Relaxed structures: P6/mmm LaCu2(10-11) on Pnma PtSi(101)

4 cells of LaCu2(10-11) on 3 of PtSi(101), with [1-210] along [10-1]; the film is strained by +1.2% and −4.7% in the plane and +3.3% along its normal. The learned potential PET-MAD placed the film on the substrate, for up to three pairs of terminations. DFT then relaxed up to 6 Å on each side of the interface, with the rest of the substrate held and the rest of the film rigid, and the same atoms of each slab alone.

The interface (40 Cu, 20 La, 36 Pt and 36 Si atoms), relaxed in r2SCAN+rVV10:
132
Lattice="0 8.1648 0 -10.8184 0 0 0 0 38.4" pbc="T T F"
Si -9.918 5.942 7.229
Si -6.311 5.942 7.229
Si -2.705 5.942 7.229
Pt -8.12 4.354 7.324
Pt -4.514 4.354 7.324
Pt -0.908 4.354 7.324
Pt -9.918 0.203 7.361
Pt -6.312 0.203 7.361
Pt -2.706 0.203 7.361
Si -9.919 2.577 7.89
Si -6.313 2.577 7.89
Si -2.707 2.577 7.89
Si -8.114 0.484 8.795
Si -4.508 0.484 8.795
Si -0.901 0.484 8.795
Si -8.106 5.231 9.469
Si -4.5 5.231 9.469
Si -0.893 5.231 9.469
Pt -8.121 2.79 9.723
Pt -4.515 2.79 9.723
Pt -0.909 2.79 9.723
Pt -9.908 6.804 9.752
Pt -6.302 6.804 9.752
Pt -2.696 6.804 9.752
Pt -8.108 0.395 11.246
Pt -4.502 0.395 11.246
Pt -0.896 0.395 11.246
Pt -9.922 4.449 11.307
Pt -6.316 4.449 11.307
Pt -2.71 4.449 11.307
Si -9.914 2.035 11.424
Si -6.308 2.035 11.424
Si -2.702 2.035 11.424
Si -9.917 6.823 12.126
Si -6.311 6.823 12.126
Si -2.705 6.823 12.126
Si -8.114 4.743 12.898
Si -4.508 4.743 12.898
Si -0.901 4.743 12.898
Si -4.497 1.392 13.587
Si -0.89 1.372 13.571
Si -8.094 1.409 13.663
Pt -2.686 3.039 13.743
Pt -4.494 7.138 13.689
Pt -0.913 7.11 13.705
Pt -8.113 7.182 13.724
Pt -9.906 3.042 13.769
Pt -6.289 3.062 13.769
Pt -6.206 0.728 15.245
Pt -10.007 0.701 15.26
Pt -2.689 0.665 15.287
Pt -8.087 4.839 15.275
Pt -4.512 4.828 15.268
Pt -0.868 4.766 15.288
Si -2.692 6.41 15.542
Si -6.315 6.453 15.528
Si -9.871 6.447 15.555
Si -2.613 3.011 16.131
Si -9.93 2.981 16.25
Si -6.288 2.983 16.261
Si -0.88 0.999 17.088
Si -4.471 0.972 17.218
Si -0.895 5.79 17.536
Si -4.493 5.792 17.625
Pt -8.126 3.388 17.683
Pt -4.356 3.359 17.653
Pt -9.957 7.461 17.747
Pt -6.284 7.49 17.667
Pt -0.951 3.363 17.805
Pt -2.618 7.472 17.752
Si -8.06 5.81 17.937
Si -8.013 1.001 18.091
Cu -2.795 1.569 19.121
Cu -2.728 5.247 19.203
Cu -8.124 7.441 19.676
La -10.539 1.406 20.058
Cu -8.195 3.322 20.133
La -10.372 5.39 20.241
La -4.846 7.471 20.302
Cu -1.877 7.487 20.297
La -5.099 3.361 20.418
Cu -1.906 3.398 20.472
Cu -7.295 1.226 20.694
Cu -7.305 5.459 20.668
Cu -0.322 7.481 22.334
Cu -0.235 3.363 22.415
Cu -5.679 5.437 22.539
Cu -5.68 1.305 22.557
La -2.442 1.361 22.838
La -2.433 5.403 22.845
La -7.935 7.451 22.924
La -7.917 3.361 23.065
Cu -10.167 1.304 23.427
Cu -10.176 5.448 23.446
Cu -4.719 3.375 23.489
Cu -4.683 7.452 23.464
Cu -8.322 1.334 25.197
Cu -2.913 3.375 25.197
Cu -8.322 5.416 25.197
Cu -2.913 7.457 25.197
La -5.167 1.334 25.681
La -10.576 3.375 25.681
La -5.167 5.417 25.681
La -10.576 7.458 25.681
Cu -2.015 1.333 26.163
Cu -7.424 3.374 26.163
Cu -2.015 5.415 26.163
Cu -7.424 7.456 26.163
Cu -0.296 1.334 27.968
Cu -5.705 3.376 27.968
Cu -0.296 5.417 27.968
Cu -5.705 7.458 27.968
La -7.936 1.328 28.357
La -2.527 3.369 28.357
La -7.936 5.411 28.357
La -2.527 7.452 28.357
Cu -4.806 1.333 28.946
Cu -10.215 3.375 28.946
Cu -4.806 5.416 28.946
Cu -10.215 7.457 28.946
Cu -2.961 1.329 30.619
Cu -8.371 3.37 30.619
Cu -2.961 5.411 30.619
Cu -8.371 7.452 30.619
La -10.599 1.329 31.116
La -5.189 3.37 31.116
La -10.599 5.411 31.116
La -5.189 7.453 31.116
Cu -7.394 1.327 31.319
Cu -1.985 3.368 31.319
Cu -7.394 5.409 31.319
Cu -1.985 7.45 31.319

The strained slab of P6/mmm LaCu2(10-11) alone (40 Cu and 20 La atoms), relaxed in r2SCAN+rVV10:
60
Lattice="0 8.1648 0 -10.8184 0 0 0 0 25.6" pbc="T T F"
Cu -2.835 1.369 7.036
Cu -8.244 3.41 7.036
Cu -2.835 5.451 7.036
Cu -8.245 7.492 7.036
La -10.456 1.369 7.365
La -5.047 3.41 7.365
La -10.456 5.451 7.365
La -5.047 7.492 7.365
Cu -7.291 1.369 7.773
Cu -1.882 3.41 7.773
Cu -7.291 5.451 7.773
Cu -1.882 7.492 7.773
Cu -5.537 1.37 9.514
Cu -0.128 3.411 9.514
Cu -5.537 5.452 9.514
Cu -0.127 7.494 9.514
La -2.415 1.37 10.067
La -7.824 3.411 10.067
La -2.415 5.453 10.067
La -7.824 7.494 10.068
Cu -10.041 1.37 10.521
Cu -4.631 3.411 10.521
Cu -10.041 5.452 10.521
Cu -4.631 7.494 10.521
Cu -8.268 1.371 12.315
Cu -2.859 3.412 12.315
Cu -8.268 5.453 12.315
Cu -2.859 7.495 12.315
La -5.113 1.372 12.799
La -10.522 3.413 12.799
La -5.113 5.454 12.799
La -10.522 7.495 12.799
Cu -1.962 1.37 13.281
Cu -7.371 3.411 13.281
Cu -1.962 5.452 13.281
Cu -7.371 7.494 13.281
Cu -0.243 1.372 15.086
Cu -5.652 3.413 15.086
Cu -0.243 5.454 15.086
Cu -5.652 7.495 15.086
La -7.883 1.366 15.475
La -2.474 3.407 15.475
La -7.883 5.448 15.475
La -2.474 7.489 15.475
Cu -4.752 1.371 16.065
Cu -10.161 3.412 16.065
Cu -4.752 5.453 16.065
Cu -10.161 7.494 16.065
Cu -2.908 1.366 17.737
Cu -8.317 3.407 17.737
Cu -2.908 5.449 17.737
Cu -8.317 7.49 17.737
La -10.545 1.367 18.234
La -5.136 3.408 18.234
La -10.545 5.449 18.234
La -5.136 7.49 18.234
Cu -7.341 1.364 18.438
Cu -1.931 3.405 18.438
Cu -7.341 5.446 18.438
Cu -1.931 7.487 18.438
